Relaxed structures from a DFT study of interstitial H in amorphous In-Ga-Zn oxide (In:Ga:Zn = 2:1:2)

They can include metastable forms and reference structures, such as a clean host or a free molecule. Learned potentials proposed many of the starting structures, and made any amorphous part.

A periodic cell (Ga14HIn28O91Zn28, charge +1), relaxed in r2SCAN:
162
Lattice="12.7584 0 0 0 12.7584 0 0 0 12.7584" pbc="T T T"
O 3.749 1.82 0.048
O 3.11 8.436 0.082
Zn 4.366 10.161 0.132
Zn 11.216 2.952 0.249
Zn 4.487 6.937 0.185
In 0.564 5.655 0.288
In 8.4 5.399 0.41
O 9.046 0.377 0.543
Zn 10.177 10.659 0.544
Ga 0.569 11.909 0.49
O 10.803 8.645 0.63
In 5.813 2.761 0.729
O 9.555 3.783 1.057
In 7.284 9.207 1.136
O 6.056 11.026 1.108
O 1.611 2.825 1.332
O 11.681 11.755 1.341
Zn 12.586 8.991 1.383
O 8.195 7.197 1.472
O 0.86 7.249 1.635
O 1.844 12.631 1.634
O 4.026 6.499 1.925
O 11.35 1.963 2.034
O 3.63 10.187 2.049
In 3.157 1.622 2.134
In 9.066 1.83 2.082
O 4.428 3.407 2.103
O 12.314 4.849 2.075
In 2.696 8.181 2.21
O 8.996 10.033 2.188
O 7.026 2.135 2.38
In 9.85 8.101 2.544
Zn 0.188 3.064 2.563
Ga 11.399 0.224 2.666
Zn 10.439 4.467 2.682
O 0.985 9.931 2.699
Ga 2.251 11.232 2.713
Ga 4.664 5.075 2.854
O 6.517 5.249 3.054
O 6.231 8.788 3.083
In 5.331 10.825 3.098
O 4.35 0.204 3.247
Zn 12.491 6.584 3.224
Zn 7.083 7.028 3.194
O 11.69 8.512 3.354
O 9.714 0.292 3.494
Zn 8.719 11.339 3.507
O 10.437 6.147 3.562
Zn 6.104 1.021 3.744
O 9.223 3.277 3.797
Zn 7.245 3.668 3.807
O 6.916 11.962 3.961
O 12.56 12.421 3.991
O 3.04 8.073 4.239
O 2.974 2.096 4.337
In 12.252 10.28 4.287
O 0.396 2.559 4.43
O 8.522 7.851 4.356
H 2.029 2.386 4.505
O 3.966 5.067 4.54
O 2.469 11.472 4.504
O 0.656 6.175 4.886
Ga 3.256 0.29 5.042
O 6.115 2.549 5.026
Zn 2.65 6.368 5.019
O 10.225 10.766 4.959
O 4.911 10.189 5.132
Ga 9.634 6.587 5.187
Zn 6.105 8.594 5.155
Ga 0.177 0.926 5.31
Zn 0.474 4.261 5.421
In 2.878 9.673 5.482
Zn 9.805 12.638 5.558
In 4.185 3.394 5.728
Zn 9.254 9.272 5.691
In 9.764 3.535 5.761
O 8.498 5.286 5.816
O 0.688 9.486 5.848
In 6.351 11.531 6.029
O 4.749 0.261 6.112
Zn 12.726 7.54 6.093
O 10.675 7.804 6.14
O 1.74 0.592 6.223
O 11.478 4.499 6.205
O 7.417 9.69 6.178
O 11.382 0.784 6.337
O 8.075 0.007 6.434
O 2.143 3.909 6.424
Zn 6.966 2.357 6.778
O 2.467 6.783 6.94
O 5.737 7.511 6.996
O 5.803 4.141 7.219
O 8.741 2.771 7.297
In 7.15 5.808 7.372
O 3.012 9.669 7.604
O 3.896 2.275 7.712
Ga 2.132 5.14 7.755
O 8.506 7.435 7.898
Ga 4.842 0.52 7.978
Zn 2.091 1.366 7.983
In 0.839 9.802 7.95
Ga 11.694 0.304 8.111
Zn 11.655 4.731 8.07
Zn 10.642 7.769 8.144
O 12.643 7.954 8.087
In 3.849 7.667 8.174
In 7.062 8.972 8.154
O 5.668 11.503 8.155
O 6.491 1.325 8.445
O 12.219 11.311 8.486
In 8.09 12.446 8.486
O 8.498 10.435 8.623
Ga 4.735 3.644 8.672
O 0.353 1.279 8.765
O 0.682 5.037 8.835
O 3.645 5.121 8.866
O 10.075 0.544 8.98
Zn 9.561 2.564 8.975
O 3.373 0.094 9.114
O 10.515 5.978 9.071
In 3.911 10.748 9.322
O 11.214 3.397 9.412
O 7.492 5.48 9.445
O 5.111 8.917 9.418
Zn 0.486 6.814 9.554
Ga 8.845 6.78 9.772
O 2.457 7.418 9.877
O 1.596 10.173 9.899
O 10.281 8.381 10.059
O 5.377 3.296 10.32
O 7.612 8.23 10.306
In 0.056 2.53 10.437
In 6.892 1.852 10.486
In 9.113 10.014 10.514
In 12.635 11.274 10.572
O 7.88 12.562 10.594
O 8.802 2.52 10.747
Zn 10.769 4.832 10.703
Zn 3.166 5.763 10.659
O 2.087 2.445 10.838
Zn 6.318 4.943 10.83
Ga 5.907 8.063 10.885
O 5.033 6.432 11.138
In 3.037 0.473 11.263
In 9.828 0.622 11.271
O 10.67 11.321 11.293
In 1.673 8.711 11.437
O 4.008 11.324 11.37
O 0.113 7.175 11.479
O 9.534 6.12 11.573
O 1.03 12.661 11.629
Zn 10.948 7.681 11.739
O 11.577 1.533 11.783
O 12.232 4.248 11.912
O 6.228 1.165 12.299
O 2.472 5.022 12.28
O 8.333 10.326 12.39
Ga 2.471 3.19 12.488
O 0.486 10.14 12.527
O 5.733 8.589 12.621
O 6.649 4.49 12.678
In 7.272 12.188 12.665

A periodic cell (Ga14HIn28O91Zn28, charge +1), relaxed in HSE06:
162
Lattice="12.7584 0 0 0 12.7584 0 0 0 12.7584" pbc="T T T"
O 3.739 1.8 0.032
O 3.102 8.45 0.088
Zn 4.367 10.177 0.132
Zn 4.495 6.973 0.195
Zn 11.217 2.953 0.257
In 0.566 5.652 0.289
In 8.414 5.402 0.399
O 9.033 0.41 0.539
Zn 10.186 10.644 0.538
Ga 0.57 11.887 0.495
O 10.803 8.641 0.637
In 5.837 2.766 0.729
O 9.551 3.794 1.066
In 7.284 9.221 1.13
O 6.064 11.039 1.108
O 1.626 2.801 1.346
O 11.677 11.765 1.332
Zn 12.591 8.973 1.385
O 8.205 7.199 1.454
O 0.87 7.238 1.637
O 1.855 12.61 1.622
O 4.022 6.502 1.924
O 11.345 1.967 2.043
In 3.175 1.608 2.116
In 9.069 1.843 2.091
O 4.434 3.403 2.071
O 12.322 4.845 2.081
O 3.637 10.181 2.057
In 2.698 8.176 2.21
O 8.988 10.025 2.183
O 7.033 2.132 2.384
In 9.848 8.109 2.542
Zn 0.2 3.057 2.57
Ga 11.394 0.226 2.659
Zn 10.445 4.472 2.687
O 0.976 9.944 2.693
Ga 2.257 11.224 2.712
Ga 4.648 5.066 2.842
O 6.492 5.25 3.065
O 6.236 8.792 3.066
In 5.334 10.823 3.094
O 4.351 0.206 3.235
Zn 12.494 6.577 3.231
Zn 7.084 7.024 3.15
O 11.685 8.513 3.353
O 9.712 0.296 3.484
Zn 8.717 11.345 3.495
O 10.422 6.16 3.56
Zn 6.104 1.02 3.758
O 9.215 3.293 3.807
Zn 7.23 3.663 3.797
O 6.907 11.952 3.967
O 12.552 12.418 3.982
O 3.002 8.087 4.237
O 2.982 2.089 4.329
O 8.505 7.856 4.346
In 12.257 10.279 4.277
O 0.41 2.55 4.436
H 2.039 2.372 4.496
O 3.936 5.05 4.517
O 2.489 11.468 4.498
O 0.647 6.177 4.904
O 10.231 10.757 4.933
Ga 3.267 0.289 5.034
O 6.101 2.559 5.035
Zn 2.646 6.376 5.025
Zn 6.143 8.618 5.14
O 4.917 10.182 5.125
Ga 9.617 6.604 5.179
Ga 0.186 0.914 5.303
Zn 0.476 4.251 5.437
In 2.883 9.68 5.482
Zn 9.822 12.623 5.558
In 4.175 3.401 5.718
Zn 9.257 9.28 5.688
In 9.743 3.569 5.762
O 8.499 5.313 5.848
O 0.686 9.509 5.847
In 6.353 11.522 6.036
O 4.758 0.248 6.1
Zn 12.708 7.564 6.084
O 10.657 7.808 6.14
O 1.751 0.583 6.21
O 11.476 4.46 6.217
O 7.422 9.689 6.196
O 11.408 0.739 6.338
O 2.159 3.923 6.428
O 8.095 12.699 6.444
Zn 6.944 2.41 6.806
O 2.514 6.779 6.952
O 5.746 7.515 7.039
O 5.802 4.161 7.225
O 8.752 2.738 7.271
In 7.144 5.83 7.397
O 3.002 9.681 7.602
O 3.913 2.269 7.693
Ga 2.15 5.146 7.761
O 8.508 7.446 7.916
In 0.837 9.811 7.947
Ga 4.845 0.515 7.965
Zn 2.093 1.34 7.976
Ga 11.706 0.296 8.115
Zn 11.659 4.738 8.075
O 12.641 7.975 8.08
O 5.636 11.498 8.143
In 3.85 7.698 8.184
Zn 10.642 7.771 8.152
In 7.066 8.967 8.165
O 6.496 1.306 8.441
O 12.237 11.314 8.502
In 8.11 12.453 8.489
Ga 4.733 3.633 8.666
O 8.459 10.443 8.658
O 0.35 1.293 8.756
O 0.684 5.068 8.812
O 3.632 5.082 8.893
O 10.085 0.536 8.977
Zn 9.574 2.556 8.961
O 3.377 0.101 9.115
O 10.52 5.99 9.078
In 3.918 10.761 9.318
O 11.217 3.403 9.416
O 7.497 5.494 9.45
O 5.103 8.93 9.428
Zn 0.502 6.834 9.542
Ga 8.848 6.789 9.781
O 2.472 7.416 9.884
O 1.571 10.146 9.902
O 10.264 8.391 10.072
O 5.405 3.289 10.298
O 7.602 8.232 10.312
In 0.035 2.514 10.438
In 6.89 1.835 10.482
In 9.099 10.015 10.525
In 12.624 11.244 10.584
O 7.878 12.564 10.596
O 8.791 2.496 10.718
Zn 10.785 4.843 10.702
Zn 3.174 5.758 10.67
Zn 6.316 4.94 10.829
O 2.048 2.422 10.86
Ga 5.901 8.069 10.884
O 5.04 6.439 11.153
In 3.004 0.463 11.262
In 9.818 0.623 11.27
O 10.661 11.319 11.284
In 1.677 8.706 11.439
O 3.977 11.326 11.359
O 0.122 7.176 11.481
O 9.537 6.123 11.575
O 1.011 12.632 11.628
Zn 10.955 7.685 11.738
O 11.554 1.542 11.774
O 12.229 4.253 11.925
O 6.241 1.177 12.304
O 2.453 5 12.282
O 8.329 10.341 12.393
Ga 2.461 3.172 12.495
O 0.48 10.125 12.525
O 5.737 8.608 12.616
O 6.678 4.482 12.675
In 7.28 12.204 12.674

A periodic cell (Ga14In28O91Zn28), relaxed in r2SCAN:
161
Lattice="12.7584 0 0 0 12.7584 0 0 0 12.7584" pbc="T T T"
O 3.748 1.811 0.096
O 3.132 8.422 0.075
Zn 4.393 10.14 0.131
Zn 4.497 6.916 0.184
Zn 11.256 2.942 0.254
In 0.577 5.645 0.293
In 8.396 5.383 0.419
O 9.043 0.388 0.524
Ga 0.591 11.889 0.513
O 10.825 8.633 0.642
Zn 10.2 10.65 0.552
In 5.801 2.729 0.731
O 9.573 3.781 1.046
In 7.313 9.19 1.137
O 6.086 10.996 1.088
O 1.601 2.829 1.367
Zn 12.609 8.989 1.398
O 11.695 11.748 1.356
O 8.223 7.183 1.482
O 0.886 7.247 1.636
O 1.866 12.628 1.634
O 4.052 6.504 1.935
O 11.358 1.955 1.997
O 3.66 10.156 2.045
In 9.079 1.829 2.078
O 4.436 3.432 2.096
O 12.334 4.845 2.065
In 3.156 1.643 2.23
In 2.719 8.178 2.215
O 9.021 10.02 2.195
O 7.036 2.122 2.369
Zn 0.209 3.055 2.628
In 9.881 8.092 2.563
Ga 11.427 0.238 2.674
Zn 10.463 4.459 2.674
O 1.022 9.952 2.692
Ga 2.313 11.244 2.71
Ga 4.684 5.08 2.87
O 4.42 0.116 3.14
O 6.538 5.245 3.067
O 6.268 8.777 3.086
In 5.36 10.831 3.086
Zn 12.516 6.578 3.22
Zn 7.125 7.016 3.213
O 11.727 8.523 3.359
O 9.736 0.292 3.491
Zn 8.751 11.334 3.512
O 10.475 6.14 3.566
Zn 6.085 1 3.731
O 9.225 3.282 3.781
Zn 7.239 3.643 3.82
O 6.953 11.947 3.962
O 12.592 12.455 3.998
O 3.053 8.066 4.248
O 2.959 1.985 4.317
In 12.297 10.307 4.282
O 8.568 7.821 4.371
O 12.713 2.636 4.486
O 3.967 5.048 4.55
O 2.495 11.468 4.508
O 0.676 6.181 4.882
O 10.259 10.757 4.95
O 6.096 2.523 5.012
Zn 2.663 6.358 5.024
Ga 3.2 0.313 5.073
O 4.936 10.165 5.124
Ga 9.69 6.551 5.213
Zn 6.128 8.584 5.152
Ga 0.188 1.003 5.305
Zn 0.443 4.265 5.418
In 2.905 9.674 5.485
In 4.04 3.27 5.609
Zn 9.835 12.63 5.562
In 9.845 3.51 5.726
Zn 9.279 9.264 5.681
O 8.53 5.261 5.823
O 0.711 9.487 5.852
In 6.364 11.518 6.02
O 4.725 0.201 6.116
Zn 12.738 7.544 6.088
O 11.436 4.666 6.213
O 10.697 7.811 6.153
O 7.44 9.672 6.176
O 1.688 0.559 6.272
O 11.395 0.759 6.358
O 2.083 3.896 6.43
O 8.105 12.702 6.428
Zn 6.964 2.428 6.764
O 2.471 6.779 6.946
O 5.755 7.506 7.006
O 8.792 2.699 7.227
O 5.858 4.142 7.212
In 7.178 5.803 7.368
O 3.035 9.663 7.61
O 3.897 2.271 7.674
Ga 2.132 5.131 7.751
O 8.528 7.43 7.907
Ga 4.858 0.515 7.962
Zn 2.099 1.348 8.002
In 0.862 9.797 7.954
Ga 11.716 0.282 8.116
Zn 11.659 4.755 8.08
O 12.662 7.949 8.096
In 3.863 7.653 8.179
Zn 10.659 7.775 8.157
In 7.08 8.967 8.154
O 5.693 11.493 8.164
O 6.51 1.324 8.415
O 12.233 11.29 8.503
In 8.102 12.437 8.474
Ga 4.754 3.645 8.614
O 8.518 10.424 8.626
O 0.367 1.253 8.802
O 3.654 5.113 8.85
Zn 9.577 2.538 8.929
O 0.694 5.024 8.857
O 10.093 0.523 8.984
O 3.406 0.104 9.132
O 10.533 5.991 9.103
In 3.936 10.749 9.328
O 11.215 3.396 9.392
O 5.121 8.905 9.427
O 7.509 5.48 9.451
Zn 0.496 6.806 9.563
Ga 8.857 6.78 9.784
O 2.471 7.398 9.885
O 1.621 10.167 9.905
O 10.301 8.387 10.074
O 5.377 3.287 10.277
O 7.625 8.229 10.31
In 0.071 2.551 10.429
In 6.892 1.845 10.463
In 9.134 10.023 10.517
In 12.659 11.276 10.585
O 7.891 12.551 10.585
O 8.805 2.515 10.7
Zn 10.751 4.808 10.709
Zn 3.177 5.73 10.653
Zn 6.326 4.916 10.819
O 2.094 2.438 10.875
Ga 5.921 8.043 10.885
O 5.044 6.411 11.136
In 3.061 0.471 11.297
In 9.838 0.626 11.258
O 10.69 11.324 11.303
In 1.689 8.701 11.44
O 4.03 11.316 11.378
O 0.126 7.168 11.487
O 9.535 6.114 11.585
O 1.054 12.645 11.652
O 11.587 1.538 11.758
Zn 10.959 7.67 11.75
O 12.239 4.249 11.9
O 6.216 1.149 12.268
O 2.485 5.009 12.289
O 8.36 10.32 12.395
Ga 2.475 3.175 12.533
O 0.499 10.126 12.53
O 5.759 8.558 12.625
O 6.659 4.453 12.665
In 7.28 12.183 12.654

A periodic cell (Ga14HIn28O91Zn28, charge -1), relaxed in r2SCAN:
162
Lattice="12.7584 0 0 0 12.7584 0 0 0 12.7584" pbc="T T T"
In 7.334 12.216 0.004
O 3.152 8.357 0.148
Zn 4.567 6.9 0.248
Zn 4.398 10.11 0.178
Zn 12.079 2.556 0.312
In 0.645 5.576 0.354
Ga 0.535 11.754 0.393
O 9.081 0.485 0.512
In 8.312 5.346 0.553
Zn 10.189 10.566 0.627
In 5.714 2.62 0.722
O 10.779 8.54 0.694
O 1.288 2.723 0.927
O 9.54 3.843 1.148
In 7.305 9.165 1.23
O 6.085 11.011 1.167
O 11.684 11.691 1.342
O 1.92 12.425 1.417
Zn 12.592 8.89 1.46
O 8.151 7.158 1.565
O 0.92 7.187 1.705
In 2.909 1.559 2.004
O 11.432 1.93 2.044
O 4.088 6.435 1.98
In 9.07 1.943 2.07
O 4.298 3.312 2.1
O 3.668 10.145 2.098
O 7.002 1.897 2.189
O 12.515 4.762 2.2
In 2.748 8.13 2.277
O 9.021 9.966 2.275
Ga 11.358 0.184 2.63
In 9.869 7.985 2.634
Zn 10.596 4.37 2.678
Ga 2.253 11.206 2.713
Zn 0.381 3.028 2.8
O 1.032 9.868 2.765
Ga 4.694 4.96 2.872
In 5.341 10.819 3.141
O 6.536 5.148 3.163
O 6.261 8.745 3.157
O 4.287 0.358 3.286
Zn 12.539 6.542 3.27
Zn 7.128 6.948 3.334
O 11.72 8.478 3.405
O 9.679 0.268 3.454
Zn 8.676 11.331 3.515
O 1.591 1.716 3.585
O 10.548 6.052 3.603
Zn 6.11 1.11 3.678
O 9.355 3.212 3.885
O 6.885 11.989 4
O 12.482 12.387 3.987
O 3.095 8.07 4.316
In 12.276 10.277 4.297
Zn 7.59 3.996 4.353
O 8.653 7.668 4.405
O 3.925 5.008 4.55
O 2.521 11.518 4.491
O 12.328 2.83 4.769
H 3.555 2.144 4.9
Ga 3.27 0.421 4.985
Ga 0.365 1.094 4.968
O 0.676 6.262 4.975
O 10.242 10.682 4.953
O 6.397 2.515 5.075
Zn 2.686 6.363 5.084
Zn 6.079 8.561 5.182
O 4.927 10.179 5.155
Ga 9.805 6.294 5.337
In 2.901 9.729 5.506
Zn 9.897 12.512 5.518
Zn 0.25 4.474 5.58
Zn 9.3 9.119 5.629
In 10.408 2.911 5.684
In 4.496 3.401 5.712
O 8.262 5.3 5.717
O 0.735 9.53 5.878
In 6.37 11.494 6.05
O 1.754 0.715 6.125
Zn 12.667 7.612 6.147
O 7.492 9.662 6.087
O 4.701 0.097 6.218
O 11.334 0.848 6.227
O 11.1 4.893 6.252
O 10.644 7.753 6.285
O 8.147 12.717 6.453
Zn 7.378 1.87 6.614
O 1.834 3.896 6.589
O 2.502 6.742 7
O 5.704 7.567 6.97
O 8.958 2.783 7.117
O 5.661 4.319 7.228
In 7.094 5.859 7.33
Zn 1.809 2.111 7.458
O 3.825 2.399 7.714
O 3.109 9.702 7.672
Ga 4.694 0.76 7.924
Ga 2.022 5.182 7.868
Ga 11.721 0.397 8.018
O 8.43 7.42 8.011
In 0.905 9.873 7.964
Zn 11.365 5.042 8.142
O 12.7 8.001 8.104
In 7.1 9.069 8.104
In 3.866 7.683 8.211
O 6.088 11.079 8.179
O 6.476 1.19 8.335
Zn 10.676 8.075 8.332
O 0.214 1.679 8.432
O 12.298 11.443 8.411
In 8.186 12.258 8.51
O 8.793 10.279 8.622
Ga 4.704 3.729 8.692
O 10.091 0.559 8.94
Zn 9.481 2.57 8.912
O 0.514 5.075 8.899
O 3.522 5.09 8.975
O 3.677 12.733 9.209
In 4.26 10.72 9.325
O 10.971 3.655 9.437
O 7.425 5.377 9.425
O 10.552 6.351 9.351
O 5.241 8.783 9.492
Zn 0.455 6.886 9.626
Ga 8.736 6.631 9.808
O 2.498 7.426 9.913
O 1.392 10.049 9.952
In 0.013 2.809 10.172
O 10.914 8.978 10.201
O 5.376 3.219 10.278
In 6.793 1.661 10.402
O 7.827 8.179 10.502
In 12.35 10.955 10.52
O 8.659 2.456 10.643
In 9.14 10.026 10.625
O 7.891 12.441 10.588
O 2.019 2.365 10.652
Zn 3.232 5.837 10.749
Zn 6.359 4.797 10.895
Zn 10.666 4.788 10.992
Ga 6.066 7.986 10.956
In 2.869 0.318 11.18
O 5.145 6.377 11.202
In 9.844 0.721 11.266
O 3.902 11.137 11.377
O 10.576 11.443 11.439
O 11.657 1.611 11.493
In 1.725 8.705 11.496
O 0.897 12.441 11.496
O 0.182 7.118 11.568
O 9.421 6.102 11.657
Zn 11.031 7.718 11.715
O 12.288 4.24 11.929
O 6.117 1.033 12.223
Ga 2.426 3.115 12.274
O 2.538 4.955 12.281
O 8.33 10.313 12.493
O 0.425 9.965 12.609
O 3.636 1.732 12.724
O 5.786 8.557 12.666
O 6.581 4.391 12.751

A periodic cell (Ga14HIn28O91Zn28, charge -1), relaxed in HSE06:
162
Lattice="12.7584 0 0 0 12.7584 0 0 0 12.7584" pbc="T T T"
In 7.327 12.225 0.002
O 3.139 8.377 0.156
Zn 4.397 10.122 0.177
Zn 12.062 2.572 0.32
Zn 4.565 6.936 0.262
In 0.647 5.571 0.35
Ga 0.542 11.748 0.399
O 9.062 0.495 0.51
In 8.349 5.351 0.524
Zn 10.193 10.56 0.623
In 5.749 2.641 0.739
O 10.783 8.544 0.707
O 1.286 2.709 0.928
O 9.531 3.846 1.169
In 7.314 9.167 1.214
O 6.095 11.014 1.167
O 11.682 11.705 1.332
O 1.924 12.417 1.421
O 8.167 7.156 1.543
Zn 12.597 8.887 1.468
O 0.926 7.181 1.702
In 2.918 1.555 1.993
O 11.42 1.929 2.049
O 4.081 6.445 1.987
In 9.07 1.947 2.074
O 4.302 3.326 2.065
O 3.676 10.145 2.109
O 7.012 1.91 2.207
O 12.519 4.762 2.189
In 2.743 8.132 2.281
O 9.011 9.957 2.268
Ga 11.351 0.184 2.626
In 9.872 7.993 2.635
Zn 10.599 4.371 2.688
Ga 2.265 11.206 2.717
Zn 0.386 3.02 2.787
O 1.03 9.882 2.769
Ga 4.681 4.962 2.871
O 6.271 8.741 3.15
In 5.36 10.784 3.139
O 6.513 5.151 3.191
O 4.278 0.383 3.288
Zn 12.544 6.538 3.271
Zn 7.14 6.941 3.299
O 9.674 0.265 3.446
O 11.718 8.489 3.409
Zn 8.674 11.332 3.503
O 1.607 1.715 3.57
O 10.548 6.062 3.598
Zn 6.109 1.107 3.682
O 9.357 3.212 3.895
O 6.872 11.974 3.999
O 12.471 12.39 3.986
O 3.066 8.088 4.316
In 12.281 10.283 4.293
Zn 7.59 4.003 4.37
O 8.654 7.664 4.389
O 3.903 4.99 4.541
O 2.534 11.518 4.491
O 12.335 2.819 4.764
Ga 0.384 1.095 4.942
H 3.554 2.168 4.904
O 10.246 10.677 4.943
Ga 3.282 0.424 4.981
O 0.676 6.267 4.983
O 6.401 2.513 5.091
Zn 2.691 6.372 5.089
Zn 6.088 8.572 5.187
O 4.925 10.177 5.152
Ga 9.8 6.288 5.33
In 2.898 9.741 5.507
Zn 9.897 12.502 5.52
Zn 0.25 4.472 5.582
Zn 9.3 9.113 5.616
In 10.42 2.901 5.673
In 4.514 3.407 5.708
O 8.252 5.319 5.737
O 0.734 9.553 5.879
In 6.366 11.492 6.047
O 1.761 0.723 6.106
Zn 12.652 7.63 6.135
O 7.494 9.669 6.089
O 4.708 0.098 6.218
O 11.326 0.845 6.228
O 11.096 4.874 6.237
O 10.629 7.738 6.285
O 8.141 12.695 6.466
Zn 7.392 1.855 6.622
O 1.816 3.896 6.607
O 2.551 6.733 7.012
O 5.702 7.581 6.985
O 8.982 2.759 7.105
O 5.639 4.352 7.225
In 7.084 5.876 7.342
Zn 1.807 2.107 7.45
O 3.839 2.394 7.704
O 3.094 9.72 7.678
Ga 4.702 0.76 7.923
Ga 2.031 5.186 7.87
Ga 11.716 0.388 8.008
O 8.405 7.44 8.032
In 0.892 9.883 7.962
Zn 11.392 5.021 8.127
O 12.69 8.024 8.09
In 7.089 9.081 8.094
In 3.861 7.723 8.215
O 6.071 11.075 8.164
O 6.481 1.182 8.348
Zn 10.673 8.044 8.337
O 0.226 1.641 8.445
O 12.3 11.442 8.418
In 8.179 12.263 8.523
Ga 4.7 3.725 8.684
O 8.747 10.29 8.657
O 10.091 0.539 8.939
Zn 9.511 2.554 8.904
O 0.509 5.137 8.864
O 3.492 5.041 9.005
O 3.695 12.738 9.217
O 10.521 6.31 9.324
In 4.281 10.737 9.326
O 11.017 3.623 9.423
O 7.407 5.396 9.427
O 5.247 8.795 9.495
Zn 0.481 6.922 9.612
Ga 8.726 6.633 9.813
O 2.516 7.439 9.921
O 1.333 10.006 9.958
In 12.755 2.726 10.198
O 10.875 8.944 10.203
O 5.397 3.219 10.257
In 6.8 1.669 10.409
O 7.827 8.159 10.544
In 12.348 10.973 10.523
O 8.668 2.435 10.623
In 9.132 10.003 10.634
O 7.871 12.457 10.593
O 1.998 2.344 10.669
Zn 3.23 5.834 10.752
Zn 6.338 4.805 10.897
Zn 10.721 4.816 10.938
Ga 6.061 7.987 10.957
In 2.868 0.317 11.179
O 5.137 6.388 11.219
In 9.827 0.708 11.27
O 3.897 11.14 11.363
O 10.569 11.431 11.417
O 11.636 1.583 11.523
In 1.712 8.703 11.509
O 0.908 12.423 11.499
O 0.186 7.115 11.569
O 9.455 6.099 11.65
Zn 11.03 7.716 11.73
O 12.298 4.232 11.927
O 6.138 1.066 12.239
Ga 2.418 3.105 12.279
O 2.521 4.943 12.28
O 8.326 10.327 12.488
O 0.427 9.965 12.619
O 3.624 1.716 12.717
O 6.624 4.392 12.745
O 5.787 8.572 12.663

A periodic cell (Ga14In28O91Zn28), relaxed in r2SCAN:
161
Lattice="12.7584 0 0 0 12.7584 0 0 0 12.7584" pbc="T T T"
O 3.14 8.372 0.116
Zn 4.396 10.112 0.145
Zn 4.545 6.892 0.218
Zn 12.026 2.589 0.305
In 0.62 5.584 0.326
Ga 0.517 11.775 0.39
O 9.045 0.487 0.509
In 8.325 5.341 0.502
Zn 10.178 10.578 0.618
In 5.696 2.623 0.701
O 10.758 8.556 0.69
O 1.246 2.758 0.897
O 9.515 3.829 1.143
In 7.322 9.127 1.178
O 6.078 10.978 1.152
O 11.668 11.701 1.344
Zn 12.568 8.897 1.435
O 1.884 12.459 1.447
O 8.147 7.128 1.565
O 0.891 7.193 1.679
In 2.839 1.629 1.997
O 11.407 1.952 2.047
O 4.253 3.34 2.014
O 4.061 6.441 1.955
In 9.03 1.941 2.067
O 3.665 10.151 2.081
O 6.959 1.93 2.215
O 12.452 4.798 2.161
In 2.718 8.126 2.234
O 8.988 9.964 2.268
Ga 11.345 0.204 2.623
In 9.852 7.994 2.639
Zn 10.538 4.383 2.679
O 1.015 9.855 2.736
Ga 2.237 11.187 2.679
Zn 0.337 3.097 2.779
Ga 4.637 4.948 2.825
O 6.268 8.692 3.144
In 5.389 10.656 3.126
O 6.439 5.148 3.245
Zn 12.509 6.552 3.251
Zn 7.131 6.909 3.331
O 9.659 0.273 3.443
O 4.16 0.616 3.419
O 11.703 8.486 3.411
Zn 8.648 11.351 3.485
O 1.589 1.886 3.618
O 10.516 6.059 3.602
Zn 6.056 1.113 3.67
O 9.281 3.206 3.893
O 6.818 11.987 3.957
O 12.507 12.428 3.966
O 3.096 8.019 4.268
In 12.271 10.3 4.275
Zn 7.535 3.995 4.366
O 8.624 7.673 4.41
O 3.737 4.859 4.457
O 2.501 11.43 4.473
O 12.268 2.862 4.767
Ga 0.359 1.163 4.924
O 10.238 10.703 4.932
Ga 3.229 0.273 5.003
O 0.639 6.263 4.967
Zn 2.631 6.337 5.04
O 6.228 2.537 5.109
Zn 6.12 8.534 5.195
O 4.917 10.141 5.151
Ga 9.778 6.298 5.336
In 2.891 9.642 5.492
Zn 9.874 12.527 5.503
Zn 0.227 4.477 5.575
Zn 9.303 9.139 5.615
In 10.359 2.921 5.684
O 8.23 5.305 5.716
In 4.457 3.522 5.779
O 0.722 9.524 5.855
In 6.352 11.493 6.021
O 1.795 0.797 6.061
Zn 12.622 7.63 6.117
O 7.495 9.684 6.077
O 4.682 0.129 6.183
O 11.312 0.864 6.211
O 11.062 4.903 6.233
O 10.618 7.762 6.277
O 8.105 12.746 6.417
O 1.868 3.89 6.549
Zn 7.322 1.891 6.601
O 2.565 6.712 6.961
O 5.716 7.582 6.973
O 8.899 2.796 7.11
O 5.633 4.401 7.272
In 7.114 5.886 7.354
Zn 1.794 2.128 7.474
O 3.855 2.415 7.597
O 3.09 9.701 7.648
Ga 2.009 5.188 7.843
Ga 4.695 0.748 7.907
In 0.883 9.877 7.946
Ga 11.693 0.4 7.996
O 8.436 7.453 8.021
Zn 11.341 5.043 8.115
O 12.689 8.007 8.079
In 7.088 9.096 8.099
O 6.043 11.119 8.145
In 3.865 7.703 8.201
O 6.455 1.212 8.329
Zn 10.662 8.081 8.32
O 0.211 1.664 8.414
O 12.283 11.452 8.395
In 8.165 12.288 8.485
O 8.764 10.313 8.606
Ga 4.686 3.727 8.707
O 0.484 5.093 8.834
O 10.068 0.574 8.92
Zn 9.449 2.584 8.903
O 3.451 5.02 8.999
O 3.633 0.003 9.169
O 10.549 6.349 9.339
In 4.223 10.738 9.307
O 10.963 3.645 9.405
O 7.435 5.392 9.437
O 5.233 8.811 9.478
Zn 0.43 6.888 9.599
Ga 8.737 6.658 9.815
O 2.484 7.432 9.877
O 1.398 10.077 9.93
In 12.744 2.786 10.166
O 10.899 8.986 10.179
O 5.359 3.207 10.282
In 6.779 1.654 10.408
O 7.815 8.198 10.501
In 12.352 10.985 10.51
O 2.006 2.38 10.617
O 8.638 2.463 10.638
In 9.136 10.049 10.602
O 7.87 12.447 10.573
Zn 3.201 5.848 10.734
Zn 6.344 4.801 10.885
Zn 10.682 4.828 10.935
Ga 6.051 7.988 10.933
In 2.86 0.337 11.169
O 5.124 6.38 11.165
In 9.82 0.729 11.262
O 3.906 11.165 11.356
O 10.57 11.458 11.425
O 11.634 1.609 11.497
O 0.168 7.131 11.54
In 1.705 8.716 11.467
O 0.891 12.463 11.497
O 9.438 6.132 11.646
Zn 11.021 7.744 11.707
O 12.272 4.249 11.893
O 6.092 1.022 12.226
Ga 2.402 3.13 12.246
O 2.518 4.97 12.27
O 8.33 10.316 12.475
O 0.414 9.986 12.591
O 3.596 1.734 12.709
O 6.571 4.402 12.743
O 5.773 8.541 12.651
In 7.312 12.199 12.748
